Relaxed structures: In0.4375Ga0.5625As/AlAs0.6875Sb0.3125 on In0.375Al0.625As(001)

Each layer is strained to the substrate's lattice, and an alloy is one quasirandom cell.

A superlattice of the two layers (Al24As42Ga14In10Sb6), relaxed in r2SCAN:
96
Lattice="8.235 0 0 0 8.235 0 0 0 35.018" pbc="T T T"
Ga 4.113 4.143 0.719
Ga 4.132 8.205 0.716
In 8.211 8.215 0.715
In 0.001 4.132 0.77
As 6.056 4.119 2.233
As 2.175 4.203 2.199
As 2.15 8.145 2.18
As 6.078 0 2.252
Ga 6.111 2.075 3.645
Ga 2.114 6.17 3.64
Ga 6.122 6.164 3.632
In 2.109 2.06 3.686
As 8.23 6.099 4.957
As 8.114 2.15 5.071
As 4.124 6.181 5.095
As 4.231 2.052 5.215
Ga 4.147 4.154 6.524
Ga 8.189 4.162 6.495
Ga 4.16 8.196 6.538
In 8.197 8.205 6.529
As 2.06 4.121 7.843
As 2.169 0.004 7.941
As 6.158 4.226 7.962
As 6.069 8.136 8.058
In 2.132 2.089 9.505
In 6.12 2.085 9.507
In 2.119 6.153 9.5
Ga 6.12 6.16 9.496
As 8.127 6.178 10.875
As 0.007 2.055 10.998
As 4.232 6.157 11.093
As 4.13 2.072 11.22
In 8.181 4.157 12.513
In 8.199 8.192 12.528
Ga 4.169 4.154 12.563
Ga 4.161 8.194 12.552
As 2.141 4.237 13.928
As 2.152 8.117 13.972
As 6.092 4.12 14.104
As 6.09 8.231 14.102
In 2.091 2.086 15.402
Ga 2.096 6.147 15.443
Ga 6.133 2.06 15.497
Ga 6.141 6.174 15.497
As 0.022 6.154 16.837
As 8.167 2.083 16.909
As 4.096 6.151 16.909
As 4.176 2.084 16.983
Al 0.074 8.22 18.211
Al 8.225 4.136 18.313
Al 4.036 8.219 18.256
Al 4.124 4.134 18.359
As 2.049 4.124 19.725
As 2.047 8.231 19.686
As 6.183 4.139 19.758
Sb 6.183 8.209 19.751
Al 2.052 2.043 21.096
Al 2.06 6.193 21.118
Al 6.178 2.152 21.215
Al 6.172 6.078 21.27
As 0.037 2.053 22.541
As 4.077 2.054 22.542
As 0.045 6.181 22.565
As 4.071 6.179 22.601
Al 0.109 4.111 23.903
Al 4.001 4.09 23.941
Al 0.013 0.006 23.964
Al 4.105 0.028 23.998
As 2.038 0.023 25.397
As 6.2 0.034 25.383
As 2.033 4.087 25.4
Sb 6.194 4.097 25.411
Al 2.045 6.162 26.738
Al 1.965 2.066 26.838
Al 6.186 6.297 26.853
Al 6.294 1.953 26.952
As 0.053 2.058 28.421
Sb 4.088 2.055 28.388
Sb 0.041 6.175 28.428
Sb 4.076 6.169 28.396
Al 0.134 0.103 29.922
Al 3.971 0.002 29.98
Al 0.012 4.016 29.971
Al 4.119 4.102 30.026
Sb 6.175 0.022 31.392
As 2.065 4.092 31.416
As 6.181 4.08 31.4
As 2.048 0.02 31.479
Al 2.072 6.155 32.822
Al 2.094 2.075 32.87
Al 6.141 2.146 32.93
Al 6.168 6.074 32.852
As 0.002 6.146 34.147
As 0.014 2.081 34.188
As 4.124 6.157 34.271
As 4.103 2.073 34.351
